Relaxed structures from a DFT study of these cases:
- a 2-atom Sb cluster on bare α-Al2O3(0001)
- a single Sb adatom on bare α-Al2O3(0001)
- a 3-atom Sb cluster on bare α-Al2O3(0001)
- a 4-atom Sb cluster on bare α-Al2O3(0001)
- a 5-atom Sb cluster on bare α-Al2O3(0001)
- a 6-atom Sb cluster on bare α-Al2O3(0001)

They can include metastable forms and reference structures, such as a clean host or a free molecule. Learned potentials proposed many of the starting structures, and made any amorphous part.

A slab (Al56O84Sb5, net moment 1 μB), relaxed in r2SCAN+rVV10 with the first 35 atoms held:
145
Lattice="12.5758 0 0 -6.2879 10.891 0 0 0 25.3" pbc="T T F"
Al 0.001 0 2
Al 8.085 1.556 2
Al 3.594 3.112 2
Al -0.897 4.668 2
Al 7.187 6.224 2
Al 2.696 7.78 2
Al -1.796 9.336 2
O 11.002 0.59 2.137
O 1.299 1.069 2.137
O 3.871 1.453 2.137
O 6.511 2.146 2.137
O 9.383 2.625 2.137
O -0.621 3.009 2.137
O 2.019 3.702 2.137
O 4.892 4.181 2.137
O 7.464 4.565 2.137
O -2.472 5.258 2.137
O 0.401 5.737 2.137
O 2.972 6.121 2.137
O 5.612 6.814 2.137
O -4.091 7.293 2.137
O -1.519 7.677 2.137
O 1.121 8.369 2.137
O 3.994 8.848 2.137
O 6.565 9.233 2.137
O -3.37 9.925 2.137
O -0.498 10.404 2.137
O 2.074 10.789 2.137
Al 5.39 1.038 3.002
Al 0.899 2.593 3.002
Al 8.984 4.149 3.002
Al 4.492 5.705 3.002
Al 0.001 7.261 3.002
Al -4.49 8.817 3.002
Al 3.594 10.373 3.002
Al 2.687 0.517 3.276
Al 10.781 2.075 3.282
Al 6.295 3.638 3.281
Al 1.795 5.194 3.282
Al -2.695 6.738 3.282
Al 5.392 8.297 3.286
Al 0.904 9.846 3.28
O 4.287 0.055 4.278
O 6.793 0.567 4.289
O 9.6 0.934 4.278
O -0.206 1.616 4.275
O 2.324 2.115 4.296
O 5.09 2.487 4.286
O 7.857 3.153 4.299
O 10.384 3.668 4.282
O 0.617 4.038 4.277
O 3.375 4.738 4.278
O 5.892 5.225 4.281
O 8.689 5.587 4.274
O -1.113 6.291 4.276
O 1.402 6.795 4.278
O 4.204 7.158 4.283
O 6.969 7.838 4.279
O -3.102 8.336 4.268
O -0.291 8.741 4.293
O 2.485 9.403 4.275
O 4.994 9.898 4.273
O -4.773 10.272 4.278
Al 8.117 1.536 5.2
Al 3.59 3.155 5.185
Al -0.896 4.675 5.178
Al 7.19 6.222 5.184
Al 2.695 7.791 5.186
Al -1.831 9.306 5.162
Al 6.286 10.884 5.171
Al 5.389 1.035 5.469
Al 0.897 2.598 5.575
Al 8.98 4.149 5.59
Al 4.495 5.722 5.591
Al 0.015 7.268 5.623
Al -4.502 8.804 5.618
Al 3.605 10.364 5.592
O 0.224 5.619 6.443
O -1.515 7.922 6.437
O 6.559 9.45 6.45
O 8.391 0.107 6.482
O 11.183 0.477 6.479
O 1.121 0.98 6.461
O 6.604 1.989 6.543
O 9.183 2.523 6.488
O -0.599 3.208 6.481
O 2.21 3.558 6.496
O 4.696 4.088 6.473
O 7.471 4.763 6.49
O -2.301 5.142 6.474
O 2.984 6.327 6.483
O 5.79 6.699 6.484
O 8.307 7.174 6.454
O 1.318 8.286 6.46
O 3.819 8.757 6.491
O -3.164 9.826 6.456
O 3.955 1.582 6.557
O -0.696 10.435 6.6
Al 2.643 0.478 7.419
Al 10.802 2.073 7.478
Al 6.29 3.664 7.526
Al 1.781 5.221 7.495
Al -2.686 6.756 7.488
Al 5.412 8.297 7.491
Al 0.929 9.826 7.552
Al 8.124 1.54 7.816
Al 3.602 3.129 7.795
Al -0.886 4.706 7.756
Al 7.206 6.255 7.769
Al 2.679 7.773 7.771
Al -1.79 9.263 7.768
Al 6.303 10.86 7.754
Al 5.461 1.047 8.007
O 6.968 0.444 8.607
O 9.645 1.135 8.648
O -0.377 1.503 8.617
O 2.477 1.971 8.621
O 5.126 2.656 8.585
O 7.708 3.09 8.623
O -1.995 3.565 8.616
O 0.63 4.255 8.625
O 3.194 4.646 8.646
O 6.071 5.137 8.64
O 8.717 5.815 8.638
O -1.271 6.234 8.572
O 1.531 6.688 8.597
O 4.215 7.371 8.632
O 6.817 7.777 8.61
O -2.952 8.236 8.598
O -0.27 8.873 8.591
O 5.191 9.777 8.645
O -4.732 10.427 8.56
Al 0.899 2.596 8.721
O 2.32 9.295 8.664
O -2.141 10.876 8.697
Al 9.007 4.159 8.767
Al 4.493 5.719 8.795
Al 3.618 10.364 8.795
Al -0.007 7.261 9.171
Al -4.486 8.805 9.153
Sb 3.816 0.443 10.724
Sb -4.269 9.448 11.805
Sb 0.017 7.232 11.879
Sb -2.72 6.95 12.347
Sb -1.268 9.564 12.667

A slab (Al56O84Sb5, net moment 1 μB), relaxed in r2SCAN+rVV10 with the first 35 atoms held:
145
Lattice="12.5758 0 0 -6.2879 10.891 0 0 0 25.3" pbc="T T F"
Al 0.001 0 2
Al 8.085 1.556 2
Al 3.594 3.112 2
Al -0.897 4.668 2
Al 7.187 6.224 2
Al 2.696 7.78 2
Al -1.796 9.336 2
O 11.002 0.59 2.137
O 1.299 1.069 2.137
O 3.871 1.453 2.137
O 6.511 2.146 2.137
O 9.383 2.625 2.137
O -0.621 3.009 2.137
O 2.019 3.702 2.137
O 4.892 4.181 2.137
O 7.464 4.565 2.137
O -2.472 5.258 2.137
O 0.401 5.737 2.137
O 2.972 6.121 2.137
O 5.612 6.814 2.137
O -4.091 7.293 2.137
O -1.519 7.677 2.137
O 1.121 8.369 2.137
O 3.994 8.848 2.137
O 6.565 9.233 2.137
O -3.37 9.925 2.137
O -0.498 10.404 2.137
O 2.074 10.789 2.137
Al 5.39 1.038 3.002
Al 0.899 2.593 3.002
Al 8.984 4.149 3.002
Al 4.492 5.705 3.002
Al 0.001 7.261 3.002
Al -4.49 8.817 3.002
Al 3.594 10.373 3.002
Al 2.695 0.521 3.285
Al 10.78 2.072 3.284
Al 6.288 3.632 3.284
Al 1.8 5.18 3.279
Al -2.7 6.744 3.282
Al 5.394 8.297 3.282
Al 0.9 9.859 3.282
O 4.275 0.067 4.278
O 6.789 0.559 4.28
O 9.585 0.927 4.283
O -0.22 1.625 4.284
O 2.296 2.124 4.276
O 5.103 2.487 4.273
O 7.871 3.174 4.283
O 10.38 3.665 4.281
O 0.602 4.058 4.289
O 3.378 4.736 4.27
O 5.899 5.23 4.277
O 8.7 5.6 4.281
O -1.107 6.279 4.287
O 1.399 6.792 4.283
O 4.214 7.16 4.271
O 6.984 7.842 4.276
O -3.069 8.336 4.298
O -0.292 8.71 4.287
O 2.465 9.386 4.297
O 4.989 9.893 4.28
O -4.774 10.261 4.276
Al 8.077 1.555 5.182
Al 3.595 3.12 5.165
Al -0.917 4.647 5.179
Al 7.191 6.227 5.179
Al 2.725 7.768 5.176
Al -1.793 9.364 5.193
Al -6.286 10.889 5.171
Al 0.001 7.255 5.5
Al 5.383 1.052 5.593
Al 0.901 2.587 5.615
Al 8.972 4.145 5.589
Al 4.513 5.702 5.601
Al -4.487 8.813 5.59
Al 3.584 10.375 5.591
O 1.113 0.947 6.441
O 4.705 4.072 6.447
O 2.981 6.352 6.433
O 8.358 0.102 6.488
O 11.167 0.478 6.467
O 3.862 1.669 6.464
O 6.684 2.041 6.477
O 9.202 2.532 6.488
O -0.597 3.253 6.502
O 2.184 3.617 6.458
O 7.47 4.773 6.48
O -2.3 5.133 6.473
O 0.233 5.673 6.531
O 5.805 6.712 6.457
O 8.313 7.194 6.482
O -1.438 7.835 6.543
O 3.784 8.749 6.477
O 6.573 9.43 6.475
O -3.183 9.801 6.486
O -0.695 10.321 6.472
O 1.214 8.211 6.557
Al 1.868 5.202 7.41
Al 2.674 0.55 7.475
Al 10.792 2.07 7.49
Al 6.261 3.644 7.477
Al -2.712 6.724 7.511
Al 5.388 8.283 7.479
Al 0.88 9.888 7.523
Al -0.001 0.009 7.74
Al 3.566 3.119 7.742
Al 8.077 1.569 7.763
Al -0.907 4.641 7.77
Al 7.166 6.221 7.761
Al 2.717 7.767 7.791
Al -1.81 9.374 7.802
Al -0.014 7.305 8.147
O 4.074 0.007 8.64
O 6.949 0.478 8.645
O 9.599 1.144 8.629
O -0.387 1.538 8.567
O 2.425 2.033 8.58
O 5.087 2.711 8.618
O 7.666 3.085 8.63
O 3.21 4.675 8.551
O 6.042 5.122 8.613
O 8.693 5.802 8.635
O -1.267 6.189 8.583
O 1.538 6.64 8.585
O 4.228 7.33 8.61
O 6.784 7.746 8.629
O -2.928 8.233 8.623
O -0.282 8.938 8.608
O 2.302 9.305 8.628
O 5.166 9.782 8.61
O -4.775 10.486 8.623
O -2.024 3.56 8.655
Al 5.376 1.065 8.845
Al 8.968 4.144 8.777
O 0.621 4.215 8.806
Al -4.502 8.824 8.771
Al 3.597 10.378 8.78
Al 4.502 5.699 9.06
Al 0.895 2.458 9.241
Sb 0.595 5.129 10.768
Sb 3.348 5.363 11.542
Sb 0.692 2.501 11.934
Sb 3.562 2.559 11.968
Sb 3.279 4.321 14.132

A slab (Al56O84Sb5, net moment 1 μB), relaxed in r2SCAN+rVV10 with the first 35 atoms held:
145
Lattice="12.5758 0 0 -6.2879 10.891 0 0 0 25.3" pbc="T T F"
Al 0.001 0 2
Al 8.085 1.556 2
Al 3.594 3.112 2
Al -0.897 4.668 2
Al 7.187 6.224 2
Al 2.696 7.78 2
Al -1.796 9.336 2
O 11.002 0.59 2.137
O 1.299 1.069 2.137
O 3.871 1.453 2.137
O 6.511 2.146 2.137
O 9.383 2.625 2.137
O -0.621 3.009 2.137
O 2.019 3.702 2.137
O 4.892 4.181 2.137
O 7.464 4.565 2.137
O -2.472 5.258 2.137
O 0.401 5.737 2.137
O 2.972 6.121 2.137
O 5.612 6.814 2.137
O -4.091 7.293 2.137
O -1.519 7.677 2.137
O 1.121 8.369 2.137
O 3.994 8.848 2.137
O 6.565 9.233 2.137
O -3.37 9.925 2.137
O -0.498 10.404 2.137
O 2.074 10.789 2.137
Al 5.39 1.038 3.002
Al 0.899 2.593 3.002
Al 8.984 4.149 3.002
Al 4.492 5.705 3.002
Al 0.001 7.261 3.002
Al -4.49 8.817 3.002
Al 3.594 10.373 3.002
Al 2.687 0.518 3.282
Al 10.783 2.075 3.284
Al 6.294 3.639 3.284
Al 1.794 5.192 3.284
Al -2.697 6.738 3.286
Al 5.393 8.297 3.287
Al 0.903 9.845 3.281
O 4.291 0.056 4.284
O 6.794 0.566 4.294
O 9.603 0.932 4.276
O -0.204 1.614 4.278
O 2.329 2.112 4.301
O 5.091 2.485 4.292
O 7.854 3.154 4.298
O 10.381 3.665 4.28
O 0.617 4.036 4.277
O 3.373 4.741 4.276
O 5.888 5.225 4.277
O 8.688 5.586 4.271
O -1.113 6.296 4.279
O 1.4 6.796 4.28
O 4.203 7.161 4.28
O 6.969 7.841 4.276
O -3.095 8.332 4.275
O -0.292 8.739 4.296
O 2.481 9.403 4.277
O 4.993 9.898 4.276
O -4.77 10.27 4.279
Al 8.123 1.543 5.189
Al 3.59 3.162 5.185
Al -0.901 4.67 5.171
Al 7.187 6.222 5.176
Al 2.698 7.789 5.176
Al -1.828 9.307 5.168
Al -6.285 10.883 5.176
Al 5.393 1.033 5.473
Al 0.896 2.592 5.588
Al 8.973 4.154 5.609
Al 4.493 5.723 5.596
Al 0.011 7.255 5.621
Al -4.503 8.807 5.625
Al 3.614 10.366 5.59
O 0.223 5.611 6.437
O 8.306 7.17 6.44
O 6.554 9.453 6.449
O 8.385 0.111 6.468
O 11.177 0.481 6.484
O 1.122 0.972 6.467
O 9.174 2.514 6.481
O -0.613 3.205 6.476
O 2.216 3.56 6.488
O 4.692 4.086 6.47
O 7.45 4.766 6.475
O -2.294 5.15 6.455
O 2.971 6.335 6.469
O 5.783 6.707 6.473
O -1.485 7.931 6.481
O 1.295 8.292 6.468
O 3.807 8.756 6.485
O -3.162 9.825 6.456
O 3.976 1.564 6.585
O 6.603 1.986 6.559
O -0.681 10.394 6.6
Al 2.637 0.472 7.459
Al 10.789 2.075 7.483
Al 6.288 3.681 7.535
Al 1.776 5.212 7.481
Al -2.7 6.748 7.481
Al 5.41 8.298 7.489
Al 0.953 9.853 7.453
Al -0.904 4.689 7.74
Al 8.112 1.57 7.812
Al 3.593 3.138 7.809
Al 7.197 6.258 7.755
Al 2.674 7.768 7.76
Al -1.814 9.265 7.778
Al -6.272 10.861 7.765
Al 5.409 1.077 8.008
O 6.934 0.435 8.58
O -0.388 1.509 8.622
O 2.465 1.981 8.618
O 5.125 2.683 8.595
O 7.716 3.108 8.641
O -2.02 3.567 8.615
O 0.616 4.251 8.615
O 3.187 4.661 8.642
O 6.062 5.152 8.641
O 8.707 5.803 8.602
O -1.28 6.223 8.559
O 1.524 6.688 8.574
O 4.2 7.376 8.631
O 6.809 7.776 8.588
O -2.974 8.23 8.58
O 2.301 9.312 8.628
O 5.179 9.777 8.64
O -4.742 10.419 8.583
O 9.619 1.132 8.651
O -2.147 10.858 8.681
Al 0.892 2.594 8.783
Al 4.486 5.728 8.833
O -0.259 8.891 8.767
Al 3.615 10.366 8.81
Al 9.005 4.174 8.933
Al -4.511 8.794 9.203
Al 0.002 7.133 9.26
Sb 3.907 0.106 10.842
Sb 0.208 9.753 10.797
Sb -2.771 6.548 11.727
Sb -4.09 9.014 11.849
Sb -0.071 7.234 11.96

A slab (Al56O84Sb5, net moment 1 μB), relaxed in r2SCAN+rVV10 with the first 35 atoms held:
145
Lattice="12.5758 0 0 -6.2879 10.891 0 0 0 25.3" pbc="T T F"
Al 0.001 0 2
Al 8.085 1.556 2
Al 3.594 3.112 2
Al -0.897 4.668 2
Al 7.187 6.224 2
Al 2.696 7.78 2
Al -1.796 9.336 2
O 11.002 0.59 2.137
O 1.299 1.069 2.137
O 3.871 1.453 2.137
O 6.511 2.146 2.137
O 9.383 2.625 2.137
O -0.621 3.009 2.137
O 2.019 3.702 2.137
O 4.892 4.181 2.137
O 7.464 4.565 2.137
O -2.472 5.258 2.137
O 0.401 5.737 2.137
O 2.972 6.121 2.137
O 5.612 6.814 2.137
O -4.091 7.293 2.137
O -1.519 7.677 2.137
O 1.121 8.369 2.137
O 3.994 8.848 2.137
O 6.565 9.233 2.137
O -3.37 9.925 2.137
O -0.498 10.404 2.137
O 2.074 10.789 2.137
Al 5.39 1.038 3.002
Al 0.899 2.593 3.002
Al 8.984 4.149 3.002
Al 4.492 5.705 3.002
Al 0.001 7.261 3.002
Al -4.49 8.817 3.002
Al 3.594 10.373 3.002
Al 2.692 0.514 3.284
Al 10.78 2.076 3.288
Al 6.295 3.624 3.279
Al 1.789 5.187 3.282
Al -2.689 6.743 3.283
Al 5.394 8.306 3.278
Al 0.898 9.857 3.284
O 4.28 0.073 4.28
O 6.789 0.572 4.281
O 9.594 0.931 4.277
O -0.214 1.615 4.287
O 2.293 2.107 4.281
O 5.093 2.512 4.302
O 7.865 3.177 4.28
O 10.389 3.669 4.279
O 0.616 4.044 4.282
O 3.386 4.719 4.288
O 5.892 5.239 4.273
O 8.706 5.593 4.267
O -1.096 6.289 4.274
O 1.425 6.782 4.299
O 4.197 7.155 4.285
O 6.95 7.827 4.287
O -3.092 8.34 4.276
O -0.28 8.714 4.283
O 2.477 9.405 4.278
O 4.988 9.896 4.277
O -4.785 10.264 4.28
Al 8.093 1.561 5.18
Al 3.557 3.086 5.189
Al -0.896 4.669 5.181
Al 7.225 6.208 5.152
Al 2.696 7.816 5.193
Al -1.798 9.338 5.176
Al 6.28 10.884 5.186
Al 4.495 5.703 5.467
Al 5.392 1.042 5.587
Al 0.884 2.582 5.598
Al 8.997 4.145 5.621
Al 0.005 7.256 5.592
Al -4.497 8.826 5.614
Al 3.594 10.391 5.593
O 7.441 4.788 6.449
O -2.273 5.161 6.443
O 8.276 7.177 6.426
O 8.369 0.11 6.484
O 11.172 0.483 6.491
O 1.119 0.964 6.494
O 3.894 1.691 6.497
O 6.683 2.045 6.477
O 9.196 2.513 6.459
O -0.613 3.215 6.483
O 2.196 3.577 6.473
O 0.229 5.641 6.487
O 3.063 6.28 6.543
O -1.507 7.886 6.47
O 1.314 8.248 6.485
O 3.8 8.764 6.473
O 6.548 9.445 6.46
O -3.182 9.83 6.455
O -0.678 10.32 6.479
O 4.736 4.197 6.568
O 5.694 6.638 6.567
Al 2.681 0.489 7.504
Al 10.769 2.095 7.497
Al 6.35 3.61 7.465
Al 1.765 5.165 7.527
Al -2.703 6.736 7.466
Al 5.391 8.334 7.503
Al 0.896 9.876 7.482
Al 7.243 6.245 7.737
Al 8.105 1.597 7.774
Al 3.575 3.104 7.806
Al -0.937 4.665 7.768
Al 2.69 7.812 7.81
Al -1.82 9.332 7.752
Al -6.271 10.879 7.776
Al 4.445 5.734 8.002
O 8.724 5.773 8.547
O 6.974 0.475 8.625
O 9.603 1.158 8.647
O -0.402 1.514 8.638
O 5.136 2.708 8.625
O 7.72 3.141 8.606
O -2.06 3.572 8.607
O 0.597 4.242 8.641
O 3.209 4.66 8.586
O -1.307 6.2 8.628
O 1.559 6.684 8.624
O 4.229 7.355 8.592
O 6.819 7.771 8.557
O -2.953 8.229 8.576
O -0.285 8.932 8.616
O 2.289 9.332 8.647
O 5.161 9.793 8.644
O -4.763 10.417 8.64
O -2.195 10.863 8.627
O 2.459 1.991 8.65
O 6.029 5.166 8.676
Al 5.393 1.039 8.762
Al 0.883 2.588 8.812
Al -0.015 7.272 8.771
Al 3.592 10.396 8.794
Al -4.483 8.785 9.121
Al 9.004 4.183 9.185
Sb 5.857 4.901 10.814
Sb 5.817 7.726 11.365
Sb 8.51 4.821 11.792
Sb -3.844 7.696 11.799
Sb 6.912 7.325 13.916

A slab (Al56O84Sb5, net moment 1 μB), relaxed in PBEsol with the first 35 atoms held:
145
Lattice="12.5758 0 0 -6.2879 10.891 0 0 0 25.3" pbc="T T F"
Al 0.001 0 2
Al 8.085 1.556 2
Al 3.594 3.112 2
Al -0.897 4.668 2
Al 7.187 6.224 2
Al 2.696 7.78 2
Al -1.796 9.336 2
O 11.002 0.59 2.137
O 1.299 1.069 2.137
O 3.871 1.453 2.137
O 6.511 2.146 2.137
O 9.383 2.625 2.137
O -0.621 3.009 2.137
O 2.019 3.702 2.137
O 4.892 4.181 2.137
O 7.464 4.565 2.137
O -2.472 5.258 2.137
O 0.401 5.737 2.137
O 2.972 6.121 2.137
O 5.612 6.814 2.137
O -4.091 7.293 2.137
O -1.519 7.677 2.137
O 1.121 8.369 2.137
O 3.994 8.848 2.137
O 6.565 9.233 2.137
O -3.37 9.925 2.137
O -0.498 10.404 2.137
O 2.074 10.789 2.137
Al 5.39 1.038 3.002
Al 0.899 2.593 3.002
Al 8.984 4.149 3.002
Al 4.492 5.705 3.002
Al 0.001 7.261 3.002
Al -4.49 8.817 3.002
Al 3.594 10.373 3.002
Al 2.688 0.517 3.294
Al 10.783 2.075 3.296
Al 6.295 3.638 3.296
Al 1.794 5.192 3.297
Al -2.696 6.738 3.297
Al 5.393 8.297 3.299
Al 0.902 9.846 3.292
O 4.289 0.058 4.29
O 6.795 0.564 4.302
O 9.604 0.932 4.286
O -0.207 1.615 4.288
O 2.327 2.11 4.311
O 5.095 2.488 4.3
O 7.853 3.157 4.307
O 10.381 3.663 4.29
O 0.619 4.036 4.286
O 3.372 4.741 4.287
O 5.887 5.224 4.287
O 8.691 5.587 4.28
O -1.114 6.297 4.287
O 1.4 6.793 4.288
O 4.204 7.162 4.291
O 6.967 7.842 4.286
O -3.096 8.331 4.283
O -0.289 8.738 4.305
O 2.479 9.406 4.287
O 4.992 9.896 4.285
O -4.769 10.271 4.288
Al 8.122 1.545 5.202
Al 3.591 3.157 5.2
Al -0.9 4.67 5.183
Al 7.188 6.221 5.188
Al 2.696 7.79 5.19
Al -1.828 9.309 5.18
Al 6.29 10.882 5.189
Al 5.394 1.033 5.487
Al 0.896 2.591 5.599
Al 8.975 4.154 5.624
Al 4.492 5.722 5.608
Al 0.011 7.255 5.635
Al -4.501 8.807 5.641
Al 3.612 10.367 5.602
O 8.385 0.11 6.493
O 11.174 0.48 6.505
O 1.122 0.973 6.49
O 9.176 2.515 6.499
O -0.611 3.204 6.497
O 2.211 3.56 6.51
O 4.694 4.089 6.491
O 7.452 4.766 6.494
O -2.293 5.152 6.476
O 0.224 5.611 6.454
O 2.972 6.334 6.491
O 5.781 6.707 6.496
O 8.307 7.168 6.457
O -1.488 7.929 6.496
O 1.298 8.291 6.483
O 3.807 8.761 6.509
O 6.553 9.454 6.468
O -3.163 9.826 6.47
O 3.973 1.572 6.596
O 6.608 1.989 6.575
O -0.681 10.395 6.61
Al 2.644 0.47 7.488
Al 10.788 2.076 7.506
Al 1.774 5.213 7.506
Al -2.698 6.751 7.503
Al 5.411 8.3 7.515
Al 0.944 9.846 7.483
Al 6.291 3.68 7.557
Al 8.111 1.569 7.834
Al 3.594 3.137 7.833
Al -0.902 4.694 7.765
Al 7.2 6.26 7.779
Al 2.67 7.769 7.786
Al -1.816 9.265 7.802
Al -6.269 10.86 7.79
Al 5.408 1.077 8.038
O 6.934 0.432 8.617
O 5.129 2.688 8.629
O -2.01 3.564 8.648
O 0.618 4.262 8.649
O 8.71 5.814 8.642
O -1.285 6.224 8.596
O 1.523 6.686 8.608
O 6.806 7.775 8.624
O -2.973 8.226 8.611
O -4.74 10.422 8.62
O 9.619 1.144 8.685
O -0.398 1.504 8.653
O 2.475 1.974 8.653
O 7.709 3.104 8.674
O 3.178 4.658 8.674
O 6.073 5.147 8.675
O 4.2 7.388 8.663
O 2.288 9.309 8.669
O 5.189 9.771 8.676
O -2.154 10.858 8.697
Al 0.893 2.593 8.752
Al 4.488 5.729 8.812
O -0.262 8.895 8.778
Al 3.615 10.367 8.777
Al 9.007 4.173 8.941
Al -4.508 8.794 9.245
Al 0.001 7.144 9.299
Sb 0.201 9.79 10.829
Sb 3.886 0.097 10.887
Sb -2.73 6.558 11.71
Sb -4.07 8.988 11.899
Sb -0.06 7.276 12.002

A slab (Al56O84Sb5, net moment 1 μB), relaxed in rev-vdW-DF2 with the first 35 atoms held:
145
Lattice="12.5758 0 0 -6.2879 10.891 0 0 0 25.3" pbc="T T F"
Al 0.001 0 2
Al 8.085 1.556 2
Al 3.594 3.112 2
Al -0.897 4.668 2
Al 7.187 6.224 2
Al 2.696 7.78 2
Al -1.796 9.336 2
O 11.002 0.59 2.137
O 1.299 1.069 2.137
O 3.871 1.453 2.137
O 6.511 2.146 2.137
O 9.383 2.625 2.137
O -0.621 3.009 2.137
O 2.019 3.702 2.137
O 4.892 4.181 2.137
O 7.464 4.565 2.137
O -2.472 5.258 2.137
O 0.401 5.737 2.137
O 2.972 6.121 2.137
O 5.612 6.814 2.137
O -4.091 7.293 2.137
O -1.519 7.677 2.137
O 1.121 8.369 2.137
O 3.994 8.848 2.137
O 6.565 9.233 2.137
O -3.37 9.925 2.137
O -0.498 10.404 2.137
O 2.074 10.789 2.137
Al 5.39 1.038 3.002
Al 0.899 2.593 3.002
Al 8.984 4.149 3.002
Al 4.492 5.705 3.002
Al 0.001 7.261 3.002
Al -4.49 8.817 3.002
Al 3.594 10.373 3.002
Al 2.687 0.518 3.302
Al 10.783 2.075 3.304
Al 6.294 3.639 3.304
Al 1.794 5.192 3.304
Al -2.697 6.738 3.305
Al 5.393 8.297 3.307
Al 0.903 9.846 3.301
O 4.288 0.057 4.303
O 6.795 0.563 4.313
O 9.605 0.933 4.296
O -0.207 1.616 4.297
O 2.329 2.11 4.321
O 5.094 2.488 4.311
O 7.851 3.155 4.319
O 10.381 3.663 4.299
O 0.619 4.037 4.296
O 3.371 4.742 4.295
O 5.888 5.223 4.296
O 8.69 5.588 4.29
O -1.115 6.297 4.298
O 1.4 6.794 4.298
O 4.204 7.162 4.298
O 6.967 7.841 4.295
O -3.094 8.33 4.293
O -0.29 8.74 4.316
O 2.479 9.404 4.296
O 4.994 9.896 4.295
O -4.768 10.271 4.298
Al 8.123 1.543 5.214
Al 3.59 3.161 5.21
Al -0.901 4.67 5.195
Al 7.187 6.221 5.201
Al 2.698 7.788 5.202
Al -1.828 9.307 5.195
Al -6.284 10.884 5.201
Al 5.392 1.034 5.504
Al 0.896 2.592 5.621
Al 8.974 4.154 5.641
Al 4.493 5.723 5.628
Al 3.614 10.366 5.623
Al 0.011 7.255 5.65
Al -4.503 8.806 5.655
O 8.383 0.11 6.507
O 11.177 0.484 6.522
O 1.124 0.971 6.505
O 9.177 2.513 6.519
O -0.616 3.205 6.514
O 2.215 3.565 6.527
O 4.695 4.085 6.508
O 7.449 4.764 6.514
O -2.295 5.153 6.492
O 0.225 5.612 6.475
O 2.97 6.333 6.507
O 5.783 6.709 6.511
O 8.309 7.17 6.479
O -1.488 7.928 6.519
O 1.296 8.293 6.506
O 3.811 8.754 6.524
O 6.553 9.451 6.488
O -3.165 9.825 6.494
O 3.97 1.566 6.621
O 6.603 1.991 6.597
O -0.679 10.394 6.636
Al 2.638 0.471 7.507
Al 10.789 2.076 7.526
Al 1.776 5.212 7.524
Al -2.7 6.749 7.526
Al 5.41 8.297 7.534
Al 0.951 9.849 7.502
Al 6.288 3.681 7.578
Al -0.905 4.69 7.787
Al 7.198 6.257 7.803
Al 2.674 7.767 7.808
Al -1.814 9.265 7.831
Al -6.271 10.862 7.813
Al 8.114 1.569 7.858
Al 3.591 3.139 7.855
Al 5.408 1.076 8.071
O 6.937 0.433 8.644
O -1.284 6.221 8.621
O 1.526 6.685 8.633
O 6.805 7.773 8.65
O -2.972 8.227 8.646
O -4.743 10.422 8.646
O 9.62 1.138 8.716
O -0.393 1.507 8.685
O 2.468 1.98 8.684
O 5.124 2.687 8.658
O 7.711 3.104 8.703
O -2.016 3.565 8.677
O 0.615 4.257 8.679
O 3.182 4.659 8.707
O 6.068 5.149 8.705
O 8.708 5.806 8.667
O 4.2 7.38 8.695
O 2.298 9.309 8.694
O 5.185 9.774 8.704
O -2.152 10.86 8.736
O -0.259 8.89 8.819
Al 0.891 2.595 8.864
Al 4.487 5.727 8.914
Al 3.616 10.366 8.888
Al 9.005 4.172 9.014
Al 0.002 7.136 9.33
Al -4.512 8.793 9.276
Sb 3.887 0.12 10.938
Sb 0.214 9.786 10.888
Sb -2.768 6.536 11.809
Sb -4.116 9 11.945
Sb -0.054 7.231 12.046
